Relaxed structures from a DFT study of these cases:
- tetrakis(dimethylamido)hafnium adsorbed on a full inhibitor layer of 1,3-dimethylimidazol-2-ylidene (bound by IMe → C5H7N2* + ½ H2; 3.8 per nm²) on bare Ru(0001)
- the reaction Hf(NMe2)4 → C8H23HfN4* + H* (by C-H scission; Hf(NMe2)4 = tetrakis(dimethylamido)hafnium) at a full inhibitor layer of 1,3-dimethylimidazol-2-ylidene (bound by IMe → C5H7N2* + ½ H2; 3.8 per nm²) on bare Ru(0001)
- the reaction Hf(NMe2)4 → Hf(NMe2)3* + NMe2* (Hf(NMe2)4 = tetrakis(dimethylamido)hafnium) at a full inhibitor layer of 1,3-dimethylimidazol-2-ylidene (bound by IMe → C5H7N2* + ½ H2; 3.8 per nm²) on bare Ru(0001)
- tetrakis(dimethylamido)hafnium adsorbed on a full inhibitor layer of 1,3-dimethylimidazol-2-ylidene (bound by IMe → C5H7N2* + ½ H2; 3.8 per nm²), less one molecule per cell, on bare Ru(0001)
- the reaction Hf(NMe2)4 → C8H23HfN4* + H* (by C-H scission; Hf(NMe2)4 = tetrakis(dimethylamido)hafnium) at a full inhibitor layer of 1,3-dimethylimidazol-2-ylidene (bound by IMe → C5H7N2* + ½ H2; 3.8 per nm²), less one molecule per cell, on bare Ru(0001)
- the reaction Hf(NMe2)4 → Hf(NMe2)3* + NMe2* (Hf(NMe2)4 = tetrakis(dimethylamido)hafnium) at a full inhibitor layer of 1,3-dimethylimidazol-2-ylidene (bound by IMe → C5H7N2* + ½ H2; 3.8 per nm²), less one molecule per cell, on bare Ru(0001)

They can include metastable forms and reference structures, such as a clean host or a free molecule. Learned potentials proposed many of the starting structures, and made any amorphous part.

A slab (C30H42N12Ru100), relaxed in r2SCAN+rVV10 with the first 50 atoms held:
184
Lattice="13.485 0 0 -6.7425 11.6784 0 0 0 25" pbc="T T F"
Ru 0 1.557 6
Ru 2.697 1.557 6
Ru 5.394 1.557 6
Ru 8.091 1.557 6
Ru 10.788 1.557 6
Ru -1.349 3.893 6
Ru 1.348 3.893 6
Ru 4.045 3.893 6
Ru 6.742 3.893 6
Ru 9.439 3.893 6
Ru -2.697 6.229 6
Ru 0 6.229 6
Ru 2.697 6.229 6
Ru 5.394 6.229 6
Ru 8.091 6.229 6
Ru -4.046 8.564 6
Ru -1.349 8.564 6
Ru 1.348 8.564 6
Ru 4.045 8.564 6
Ru 6.742 8.564 6
Ru -5.394 10.9 6
Ru -2.697 10.9 6
Ru 0 10.9 6
Ru 2.697 10.9 6
Ru 5.394 10.9 6
Ru 1.348 0.779 8.126
Ru 4.045 0.779 8.126
Ru 6.742 0.779 8.126
Ru 9.439 0.779 8.126
Ru 12.136 0.779 8.126
Ru 0 3.114 8.126
Ru 2.697 3.114 8.126
Ru 5.394 3.114 8.126
Ru 8.091 3.114 8.126
Ru 10.788 3.114 8.126
Ru -1.349 5.45 8.126
Ru 1.348 5.45 8.126
Ru 4.045 5.45 8.126
Ru 6.742 5.45 8.126
Ru 9.439 5.45 8.126
Ru -2.697 7.786 8.126
Ru 0 7.786 8.126
Ru 2.697 7.786 8.126
Ru 5.394 7.786 8.126
Ru 8.091 7.786 8.126
Ru -4.046 10.121 8.126
Ru -1.349 10.121 8.126
Ru 1.348 10.121 8.126
Ru 4.045 10.121 8.126
Ru 6.742 10.121 8.126
Ru -0.001 1.563 10.247
Ru 5.394 1.552 10.248
Ru 8.095 1.551 10.24
Ru 10.795 1.563 10.228
Ru -1.343 3.891 10.24
Ru 1.35 3.895 10.228
Ru 4.046 3.901 10.243
Ru 6.742 3.897 10.244
Ru 2.704 6.213 10.241
Ru 5.404 6.216 10.241
Ru 4.043 8.539 10.235
Ru -4.041 8.565 10.242
Ru -1.357 8.582 10.238
Ru 6.757 8.556 10.242
Ru -5.383 10.904 10.245
Ru -2.686 10.895 10.246
Ru 2.679 10.9 10.247
Ru 5.388 10.898 10.246
Ru 2.693 1.557 10.253
Ru 9.446 3.892 10.255
Ru -2.702 6.223 10.255
Ru 0 6.208 10.253
Ru 8.107 6.214 10.258
Ru 1.341 8.565 10.259
Ru 0.009 10.909 10.271
Ru 12.169 0.727 12.3
Ru 1.382 0.813 12.26
Ru 4.037 0.809 12.277
Ru 9.457 0.767 12.319
Ru 2.709 3.121 12.273
Ru 5.366 3.13 12.266
Ru 8.097 3.148 12.268
Ru 10.814 3.084 12.27
Ru -1.301 5.427 12.283
Ru 1.346 5.439 12.283
Ru 6.77 5.426 12.286
Ru 2.683 7.737 12.258
Ru -2.664 7.791 12.298
Ru -0.008 7.776 12.266
Ru 5.365 7.817 12.306
Ru 8.097 7.754 12.317
Ru 4.043 10.097 12.253
Ru 6.746 10.106 12.255
Ru 6.717 0.877 12.392
Ru -4.09 10.14 12.412
Ru 1.39 10.055 12.412
Ru -1.312 10.174 12.377
Ru -0.001 3.078 12.476
Ru 9.536 5.391 12.47
Ru 4.079 5.458 12.463
C 12.694 0.243 14.306
C -2.266 7.73 14.344
C 9.479 0.61 14.416
C 6.381 1.04 14.418
H 1.08 7.387 14.423
C 8.019 7.688 14.424
C 4.918 8.191 14.359
C 1.898 9.946 14.434
C -4.595 10.043 14.423
H 6.803 11.227 14.416
C -0.15 2.665 14.469
H 9.725 2.91 14.48
C 10.304 5.414 14.465
C 4.153 5.806 14.477
H -1.188 7.825 14.518
H 4.07 8.875 14.504
C -1.175 10.371 14.506
H 2.667 3.544 14.646
H 7.702 3.58 14.63
H 3.702 0.618 14.686
H 5.981 3.893 14.675
H 10.423 0.972 14.804
H 8.683 1.244 14.792
H 1.219 5.043 14.813
H 8.754 6.997 14.811
H 7.054 7.337 14.784
H -2.744 8.563 14.849
H 5.124 11.432 14.829
H 2.092 1.294 14.936
H 5.758 8.665 14.873
H -0.559 9.571 14.911
H -2.185 10.238 14.887
N -2.668 6.541 15.046
N 8.285 8.982 15.047
N 2.527 10.997 15.031
N -0.455 1.455 15.053
H -0.47 5.445 15.088
N 4.594 6.96 15.081
N -0.703 11.604 15.118
C 6.796 3.407 15.22
H 4.179 2.922 15.313
C 2.833 0.606 15.351
N 6.535 1.999 15.407
C 9.99 3.163 15.51
C 3.372 3.636 15.483
C 0.372 4.88 15.49
C 1.257 7.704 15.461
N 1.807 9.033 15.471
N -4.435 10.949 15.456
N 0.059 3.48 15.56
N 10.182 4.575 15.56
N 3.861 4.989 15.553
H 10.916 2.658 15.783
H 1.976 7.019 15.912
H 0.318 7.672 16.021
H 9.197 2.845 16.189
H 6.914 3.879 16.198
H 3.139 0.936 16.345
C -0.417 1.522 16.426
H 2.856 3.398 16.416
C -2.543 6.437 16.408
C 8.085 9.216 16.387
C 2.812 10.766 16.354
C 6.008 0.152 16.473
H 0.617 5.23 16.494
C 4.608 6.847 16.451
C 2.36 9.524 16.634
C -4.925 10.457 16.646
C 6.316 1.458 16.659
C -2.936 5.187 16.735
C -0.099 2.8 16.75
C 4.154 5.607 16.753
H 12.867 0.659 17.037
H -2.188 7.261 17.004
H 7.649 8.469 17.027
H 3.294 11.509 16.966
H 4.923 7.663 17.08
H -0.983 11.051 17.173
H 2.392 8.934 17.533
H 6.395 2.051 17.554
H -4.891 11.035 17.554
H 0.008 3.287 17.705
H 10.515 4.665 17.676
H 4.032 5.101 17.696

A slab (C38H66HfN16Ru100, net moment 1 μB), relaxed in r2SCAN+rVV10 with the first 50 atoms held:
221
Lattice="13.485 0 0 -6.7425 11.6784 0 0 0 30" pbc="T T F"
Ru 0 1.557 6
Ru 2.697 1.557 6
Ru 5.394 1.557 6
Ru 8.091 1.557 6
Ru 10.788 1.557 6
Ru -1.349 3.893 6
Ru 1.348 3.893 6
Ru 4.045 3.893 6
Ru 6.742 3.893 6
Ru 9.439 3.893 6
Ru -2.697 6.229 6
Ru 0 6.229 6
Ru 2.697 6.229 6
Ru 5.394 6.229 6
Ru 8.091 6.229 6
Ru -4.046 8.564 6
Ru -1.349 8.564 6
Ru 1.348 8.564 6
Ru 4.045 8.564 6
Ru 6.742 8.564 6
Ru -5.394 10.9 6
Ru -2.697 10.9 6
Ru 0 10.9 6
Ru 2.697 10.9 6
Ru 5.394 10.9 6
Ru 1.348 0.779 8.126
Ru 4.045 0.779 8.126
Ru 6.742 0.779 8.126
Ru 9.439 0.779 8.126
Ru 12.136 0.779 8.126
Ru 0 3.114 8.126
Ru 2.697 3.114 8.126
Ru 5.394 3.114 8.126
Ru 8.091 3.114 8.126
Ru 10.788 3.114 8.126
Ru -1.349 5.45 8.126
Ru 1.348 5.45 8.126
Ru 4.045 5.45 8.126
Ru 6.742 5.45 8.126
Ru 9.439 5.45 8.126
Ru -2.697 7.786 8.126
Ru 0 7.786 8.126
Ru 2.697 7.786 8.126
Ru 5.394 7.786 8.126
Ru 8.091 7.786 8.126
Ru -4.046 10.121 8.126
Ru -1.349 10.121 8.126
Ru 1.348 10.121 8.126
Ru 4.045 10.121 8.126
Ru 6.742 10.121 8.126
Ru 8.094 1.549 10.236
Ru 0.001 1.562 10.247
Ru 5.392 1.551 10.249
Ru 10.796 1.562 10.227
Ru -1.343 3.89 10.239
Ru 1.351 3.894 10.228
Ru 4.044 3.9 10.243
Ru 6.744 3.9 10.245
Ru 2.702 6.215 10.24
Ru 5.396 6.218 10.232
Ru 4.042 8.541 10.233
Ru -4.039 8.562 10.24
Ru -1.357 8.58 10.238
Ru 6.757 8.557 10.238
Ru -5.382 10.903 10.245
Ru -2.686 10.895 10.244
Ru 2.68 10.899 10.247
Ru 5.39 10.898 10.246
Ru 2.693 1.555 10.254
Ru 9.447 3.891 10.254
Ru -2.699 6.22 10.251
Ru 0 6.206 10.255
Ru 8.102 6.216 10.256
Ru 1.341 8.565 10.26
Ru 0.011 10.909 10.271
Ru 12.17 0.728 12.301
Ru 1.382 0.809 12.261
Ru 4.037 0.807 12.277
Ru 9.458 0.768 12.316
Ru 2.711 3.12 12.274
Ru 5.363 3.126 12.27
Ru 8.099 3.122 12.275
Ru 10.826 3.078 12.269
Ru -1.296 5.419 12.287
Ru 1.349 5.438 12.284
Ru 6.736 5.436 12.294
Ru 2.686 7.738 12.258
Ru -2.66 7.79 12.302
Ru -0.008 7.776 12.267
Ru 5.369 7.815 12.302
Ru 8.101 7.765 12.314
Ru 4.044 10.098 12.254
Ru 6.75 10.102 12.254
Ru 6.71 0.883 12.393
Ru -4.082 10.137 12.412
Ru 1.393 10.057 12.413
Ru -1.307 10.174 12.371
Ru 0.005 3.076 12.476
Ru 9.57 5.401 12.515
Ru 4.073 5.459 12.461
H 8.114 4.726 13.325
C 12.691 0.25 14.308
C -2.218 7.74 14.343
C 9.477 0.62 14.415
C 6.36 1.043 14.431
H 1.134 7.373 14.426
C 8.05 7.691 14.421
C 4.945 8.177 14.358
C 1.918 9.949 14.433
C -4.588 10.048 14.423
H 6.795 11.228 14.415
C -0.134 2.667 14.47
H 9.704 2.934 14.495
C -3.1 5.425 14.471
C 4.163 5.798 14.478
H -1.139 7.853 14.499
H 4.103 8.867 14.508
C -1.155 10.359 14.495
H 5.987 3.861 14.634
H 3.71 0.608 14.712
H 2.675 3.536 14.656
H 10.416 0.999 14.8
H 8.669 1.237 14.798
H 1.257 5.033 14.805
H 8.819 7.029 14.795
H 7.103 7.3 14.789
H 5.12 11.444 14.832
H 2.109 1.318 14.917
H 7.693 3.625 14.912
H -2.704 8.566 14.855
H 5.791 8.643 14.867
H -0.544 9.557 14.904
H -2.168 10.233 14.873
N 8.273 8.993 15.039
N 2.56 10.998 15.021
N -0.449 1.459 15.055
H -0.424 5.452 15.098
N -2.589 6.548 15.053
N 4.617 6.948 15.079
N -0.679 11.583 15.113
H 4.182 2.916 15.33
C 6.71 3.405 15.317
C 2.825 0.616 15.353
N 6.486 1.984 15.44
N -4.472 10.969 15.448
C 10.018 3.178 15.514
C 3.377 3.632 15.493
C 0.415 4.877 15.49
C 1.3 7.701 15.463
N 1.858 9.026 15.465
N 0.087 3.481 15.561
N 10.251 4.585 15.563
N 3.868 4.984 15.557
H 10.938 2.647 15.75
H 2.009 7.019 15.933
H 0.352 7.678 16.011
H 9.242 2.883 16.223
H 6.612 3.856 16.307
C 2.893 10.752 16.33
H 3.109 0.943 16.355
C -0.411 1.529 16.429
H 2.859 3.4 16.427
C -2.46 6.44 16.415
C 4.637 6.836 16.45
C 7.998 9.255 16.36
C 6.053 0.099 16.474
H 0.675 5.222 16.492
C 2.453 9.507 16.613
C -5.034 10.504 16.616
C 6.313 1.411 16.682
C -2.862 5.191 16.738
C -0.078 2.803 16.752
C 4.173 5.6 16.755
H 3.406 11.485 16.928
H 12.861 0.67 17.041
H -2.096 7.258 17.012
H 7.529 8.521 16.993
H 4.966 7.647 17.076
H -0.891 10.98 17.169
H 2.532 8.901 17.499
H -5.053 11.104 17.509
H 6.402 1.991 17.587
H 0.034 3.29 17.706
H 10.582 4.668 17.678
H 4.055 5.096 17.701
H -2.499 9.529 17.66
H -0.037 8.987 18.012
H 8.6 1.117 18.355
H 4.145 1.069 18.557
C -2.573 9.536 18.76
H -3.383 10.217 19.028
H -2.874 8.524 19.07
C -0.261 9.019 19.09
H 2.479 1.103 19.155
H 3.504 2.548 19.277
C 8.423 0.784 19.385
C 3.503 1.45 19.365
H -0.512 7.994 19.406
N -1.336 9.94 19.394
H 1.696 11.369 19.373
H 0.662 9.302 19.608
H 7.907 3.262 19.708
N 7.148 1.277 19.881
C 7.044 2.642 19.921
H 9.253 1.131 20.014
H 6.128 3.088 20.284
Hf -1.063 11.616 20.519
N 3.975 1.006 20.663
H 2.125 1.141 21.671
C 3.165 1.491 21.753
H 3.135 2.591 21.777
H -0.988 8.972 22.223
N -0.516 11.008 22.372
H 3.565 1.14 22.705
H 6.831 1.291 22.841
C -0.562 9.677 22.939
H 0.442 9.32 23.215
C 6.799 0.294 23.292
H 7.829 0.027 23.572
H -1.176 9.648 23.85
H 6.213 0.364 24.22

A slab (C33H59HfN14Ru100), relaxed in r2SCAN+rVV10 with the first 50 atoms held:
207
Lattice="13.485 0 0 -6.7425 11.6784 0 0 0 30" pbc="T T F"
Ru 0 1.557 6
Ru 2.697 1.557 6
Ru 5.394 1.557 6
Ru 8.091 1.557 6
Ru 10.788 1.557 6
Ru -1.349 3.893 6
Ru 1.348 3.893 6
Ru 4.045 3.893 6
Ru 6.742 3.893 6
Ru 9.439 3.893 6
Ru -2.697 6.229 6
Ru 0 6.229 6
Ru 2.697 6.229 6
Ru 5.394 6.229 6
Ru 8.091 6.229 6
Ru -4.046 8.564 6
Ru -1.349 8.564 6
Ru 1.348 8.564 6
Ru 4.045 8.564 6
Ru 6.742 8.564 6
Ru -5.394 10.9 6
Ru -2.697 10.9 6
Ru 0 10.9 6
Ru 2.697 10.9 6
Ru 5.394 10.9 6
Ru 1.348 0.779 8.126
Ru 4.045 0.779 8.126
Ru 6.742 0.779 8.126
Ru 9.439 0.779 8.126
Ru 12.136 0.779 8.126
Ru 0 3.114 8.126
Ru 2.697 3.114 8.126
Ru 5.394 3.114 8.126
Ru 8.091 3.114 8.126
Ru 10.788 3.114 8.126
Ru -1.349 5.45 8.126
Ru 1.348 5.45 8.126
Ru 4.045 5.45 8.126
Ru 6.742 5.45 8.126
Ru 9.439 5.45 8.126
Ru -2.697 7.786 8.126
Ru 0 7.786 8.126
Ru 2.697 7.786 8.126
Ru 5.394 7.786 8.126
Ru 8.091 7.786 8.126
Ru -4.046 10.121 8.126
Ru -1.349 10.121 8.126
Ru 1.348 10.121 8.126
Ru 4.045 10.121 8.126
Ru 6.742 10.121 8.126
Ru 8.089 1.547 10.237
Ru 10.794 1.567 10.225
Ru -1.342 3.89 10.245
Ru 1.348 3.899 10.229
Ru 4.047 3.898 10.25
Ru 6.738 3.895 10.248
Ru 0.007 6.216 10.249
Ru 2.701 6.218 10.245
Ru 5.393 6.221 10.236
Ru 8.088 6.227 10.244
Ru 4.042 8.546 10.244
Ru -4.04 8.566 10.244
Ru 1.344 8.574 10.246
Ru 6.754 8.564 10.237
Ru -5.385 10.902 10.244
Ru -2.694 10.898 10.238
Ru 2.687 10.905 10.25
Ru 5.389 10.898 10.248
Ru -0.001 1.566 10.252
Ru 2.694 1.552 10.262
Ru 5.396 1.551 10.256
Ru 9.452 3.888 10.262
Ru -2.692 6.227 10.253
Ru -1.352 8.567 10.251
Ru 0.009 10.9 10.267
Ru 12.173 0.733 12.303
Ru 1.378 0.805 12.271
Ru 4.039 0.801 12.287
Ru 9.453 0.825 12.324
Ru 2.707 3.111 12.279
Ru 5.376 3.123 12.276
Ru 8.099 3.139 12.274
Ru 10.797 3.14 12.291
Ru 1.338 5.445 12.28
Ru 6.766 5.429 12.279
Ru 9.445 5.401 12.29
Ru -1.352 5.475 12.298
Ru 8.135 7.744 12.313
Ru -2.662 7.764 12.284
Ru -0.005 7.756 12.276
Ru 2.683 7.755 12.264
Ru 5.393 7.803 12.324
Ru -1.328 10.103 12.342
Ru 4.054 10.106 12.272
Ru 6.753 10.103 12.262
Ru 6.696 0.81 12.405
Ru -4.073 10.125 12.433
Ru 1.429 10.109 12.413
Ru -0.011 3.103 12.455
Ru 4.068 5.451 12.452
C 12.647 0.352 14.341
C 6.247 0.734 14.421
C 9.446 0.951 14.435
C 8.511 7.482 14.388
C 5.217 8.015 14.43
C 2.032 10.21 14.409
C -0.277 2.793 14.464
H 5.853 3.528 14.54
C 4.218 5.712 14.48
C -4.449 9.921 14.452
C -1.163 10.004 14.451
H 6.775 11.368 14.498
H 2.435 3.636 14.607
H 9.433 6.908 14.577
H 2.405 7.388 14.554
H 4.492 8.804 14.686
H 3.606 0.656 14.818
H 10.385 1.352 14.824
H 8.653 1.606 14.788
H 7.571 3.28 14.837
H 0.979 5.268 14.847
H -0.397 9.296 14.758
H 5.066 11.53 14.835
H 1.902 1.109 14.864
H -0.757 5.565 14.94
H 7.693 6.93 14.864
H 0.699 7.711 14.853
H 6.164 8.318 14.881
H -2.112 9.657 14.864
N -0.585 1.596 15.062
N 4.773 6.797 15.111
N -4.845 8.763 15.07
N -0.857 11.278 15.091
N 2.496 11.325 15.057
H 3.901 2.851 15.221
C 6.573 3.086 15.244
C 1.705 7.866 15.253
C 2.68 0.54 15.386
N 6.32 1.681 15.424
C 3.168 3.631 15.427
C 0.081 5.066 15.444
N 2.006 9.262 15.415
N -0.154 3.65 15.536
N 3.794 4.925 15.531
N -4.407 10.825 15.492
H 9.33 4.752 15.756
H 6.47 3.588 16.205
H 1.801 7.373 16.221
H -0.973 7.612 16.207
H -2.631 7.01 16.301
H 2.814 0.938 16.392
C -0.635 1.707 16.432
H 2.645 3.416 16.361
C -5.056 8.945 16.417
C 2.736 11.084 16.388
C -0.971 11.496 16.443
H 0.194 5.466 16.454
C 4.704 6.681 16.481
C 2.434 9.784 16.616
C 6.039 1.128 16.657
C -0.369 3.001 16.735
H 9.183 3.278 16.74
H 10.698 4.182 16.715
C 9.603 4.296 16.72
C 4.095 5.501 16.749
C -4.786 10.245 16.685
C -1.859 7.556 16.851
H 9.836 0.182 17.043
H 7.376 5.733 16.951
H -2.221 8.586 16.99
H 12.624 0.859 17.055
H 5.083 7.452 17.131
H 8.132 8.131 17.058
H -1.239 10.706 17.123
H 2.493 9.182 17.507
H 6.056 1.716 17.559
H -4.829 10.808 17.601
H -0.368 3.527 17.677
H 3.856 5.019 17.682
N 9.172 5.097 17.855
C 7.751 5.319 17.898
H 7.19 4.388 18.082
N -1.572 6.917 18.118
H 0.464 7.493 18.274
H 7.5 6.015 18.703
C -0.493 7.58 18.814
H -0.691 8.657 18.945
H 11.779 1.882 19.148
H 10.149 2.573 19.125
Hf -2.779 5.575 19.069
H -3.71 8.338 19.518
C 11.092 2.561 19.678
N -1.847 3.897 19.79
H -0.346 7.156 19.814
H 0.166 3.257 19.988
C -0.582 3.893 20.49
C -3.9 7.981 20.535
H -0.165 4.902 20.554
H 10.899 2.116 20.666
N -3.549 6.58 20.66
H 8.52 8.153 20.758
H -3.319 8.614 21.224
H -0.686 3.513 21.519
C 9.702 6.085 21.998
H 9.981 5.031 22.07
H 8.643 6.175 22.285
H -3.199 6.642 22.747

A slab (C33H59HfN14Ru100), relaxed in r2SCAN+rVV10 with the first 50 atoms held:
207
Lattice="13.485 0 0 -6.7425 11.6784 0 0 0 30" pbc="T T F"
Ru 0 1.557 6
Ru 2.697 1.557 6
Ru 5.394 1.557 6
Ru 8.091 1.557 6
Ru 10.788 1.557 6
Ru -1.349 3.893 6
Ru 1.348 3.893 6
Ru 4.045 3.893 6
Ru 6.742 3.893 6
Ru 9.439 3.893 6
Ru -2.697 6.229 6
Ru 0 6.229 6
Ru 2.697 6.229 6
Ru 5.394 6.229 6
Ru 8.091 6.229 6
Ru -4.046 8.564 6
Ru -1.349 8.564 6
Ru 1.348 8.564 6
Ru 4.045 8.564 6
Ru 6.742 8.564 6
Ru -5.394 10.9 6
Ru -2.697 10.9 6
Ru 0 10.9 6
Ru 2.697 10.9 6
Ru 5.394 10.9 6
Ru 1.348 0.779 8.126
Ru 4.045 0.779 8.126
Ru 6.742 0.779 8.126
Ru 9.439 0.779 8.126
Ru 12.136 0.779 8.126
Ru 0 3.114 8.126
Ru 2.697 3.114 8.126
Ru 5.394 3.114 8.126
Ru 8.091 3.114 8.126
Ru 10.788 3.114 8.126
Ru -1.349 5.45 8.126
Ru 1.348 5.45 8.126
Ru 4.045 5.45 8.126
Ru 6.742 5.45 8.126
Ru 9.439 5.45 8.126
Ru -2.697 7.786 8.126
Ru 0 7.786 8.126
Ru 2.697 7.786 8.126
Ru 5.394 7.786 8.126
Ru 8.091 7.786 8.126
Ru -4.046 10.121 8.126
Ru -1.349 10.121 8.126
Ru 1.348 10.121 8.126
Ru 4.045 10.121 8.126
Ru 6.742 10.121 8.126
Ru 8.09 1.547 10.237
Ru 10.794 1.566 10.227
Ru -1.342 3.891 10.243
Ru 1.349 3.899 10.23
Ru 4.047 3.898 10.249
Ru 6.738 3.894 10.247
Ru 0.006 6.215 10.249
Ru 2.701 6.217 10.244
Ru 5.393 6.221 10.235
Ru 8.088 6.228 10.244
Ru 4.043 8.546 10.243
Ru -4.04 8.566 10.244
Ru 1.343 8.573 10.245
Ru 6.754 8.564 10.237
Ru -5.385 10.902 10.245
Ru -2.692 10.897 10.24
Ru 5.389 10.898 10.25
Ru -0.001 1.566 10.253
Ru 2.694 1.552 10.261
Ru 5.397 1.551 10.256
Ru 9.451 3.887 10.26
Ru -2.692 6.227 10.252
Ru -1.352 8.567 10.253
Ru 0.008 10.901 10.269
Ru 2.687 10.906 10.251
Ru 12.175 0.737 12.31
Ru 1.378 0.805 12.271
Ru 4.04 0.801 12.286
Ru 9.454 0.822 12.33
Ru 2.71 3.111 12.279
Ru 5.376 3.123 12.275
Ru 8.098 3.139 12.272
Ru 10.799 3.138 12.288
Ru 1.339 5.444 12.28
Ru 6.766 5.428 12.278
Ru 9.445 5.404 12.285
Ru -1.351 5.474 12.296
Ru 8.133 7.744 12.316
Ru -2.662 7.764 12.285
Ru -0.007 7.756 12.276
Ru 2.684 7.756 12.261
Ru 5.393 7.804 12.32
Ru 4.054 10.107 12.272
Ru 6.754 10.103 12.263
Ru 6.699 0.815 12.411
Ru -4.073 10.125 12.432
Ru -1.327 10.107 12.35
Ru 1.425 10.103 12.41
Ru -0.006 3.106 12.455
Ru 4.07 5.45 12.453
C 12.662 0.373 14.352
C 6.268 0.752 14.432
C 9.456 0.914 14.443
C 8.505 7.495 14.395
C 5.211 8.022 14.423
C 2.03 10.176 14.404
C -0.219 2.802 14.468
C 4.24 5.708 14.48
H 2.352 7.361 14.487
C -4.461 9.933 14.45
C -1.166 10.025 14.463
H 6.788 11.386 14.499
H 2.522 3.588 14.614
H 5.906 3.566 14.577
H 9.445 6.95 14.578
H 4.478 8.803 14.681
H 3.617 0.646 14.809
H 10.405 1.293 14.825
H 8.679 1.578 14.817
H 7.62 3.261 14.818
H -0.408 9.309 14.779
H 1.922 1.134 14.863
H 1.158 5.232 14.861
H -0.565 5.584 14.924
H 7.707 6.924 14.882
H 0.667 7.675 14.911
H 6.156 8.336 14.87
H -2.12 9.691 14.875
H 5.085 11.553 14.857
N -0.55 1.615 15.073
N 4.786 6.8 15.105
N -4.877 8.783 15.069
N -0.847 11.299 15.102
N 2.497 11.286 15.057
H 3.994 2.832 15.243
C 1.699 7.829 15.239
C 6.631 3.099 15.258
H 9.287 4.411 15.309
C 2.69 0.549 15.381
N 6.349 1.699 15.436
H 10.765 3.455 15.429
C 3.249 3.603 15.438
C 0.245 5.059 15.445
N 2.008 9.221 15.402
N -0.036 3.653 15.538
N 3.851 4.908 15.536
H -2.651 5.215 15.53
N -4.422 10.841 15.487
C 10.252 4.341 15.83
H -1.282 7.589 16.139
H 6.577 3.604 16.226
H 1.871 7.322 16.189
H 2.836 0.943 16.387
C -0.553 1.724 16.447
H 2.725 3.386 16.372
C -5.108 8.973 16.412
C 2.742 11.033 16.386
H 0.358 5.458 16.455
C 4.753 6.674 16.474
C -0.962 11.52 16.454
H -2.943 7.25 16.618
C 2.44 9.733 16.605
C 6.059 1.149 16.668
C -0.233 3.008 16.741
C -4.827 10.272 16.677
C 4.173 5.481 16.75
H 9.846 0.121 17.049
C -1.989 7.659 16.978
H 12.71 0.881 17.078
H 5.13 7.45 17.119
H 8.078 8.163 17.056
H -1.239 10.733 17.135
H 8.533 2.841 17.223
H -2.171 8.725 17.179
N 10.1 4.276 17.268
H 10.157 2.18 17.465
H 2.502 9.124 17.491
H 6.075 1.737 17.57
H -4.873 10.839 17.591
C 9.503 3.032 17.704
H -0.155 3.528 17.681
H 3.963 4.991 17.686
H 0.52 7.411 17.979
N -1.533 6.95 18.156
H 7.54 5.15 18.699
Hf -2.88 5.559 18.739
H 6.934 6.808 18.665
C -0.311 7.483 18.698
H 9.339 3.028 18.791
H -0.409 8.55 18.956
C 7.571 6.106 19.229
N 8.929 6.587 19.345
H 11.792 2.715 19.381
H 8.369 8.627 19.468
H -0.024 6.938 19.6
C -4.505 7.876 19.997
H -3.479 8.255 20.025
H 7.094 5.966 20.212
N -2.056 4.557 20.316
C -1.612 3.184 20.365
H -0.561 3.108 20.686
H 8.605 7.835 21.033
H 11.279 2.582 21.072
C -1.965 5.199 21.611
H -2.319 6.235 21.557
H -0.929 5.224 21.982
H -2.573 4.685 22.371
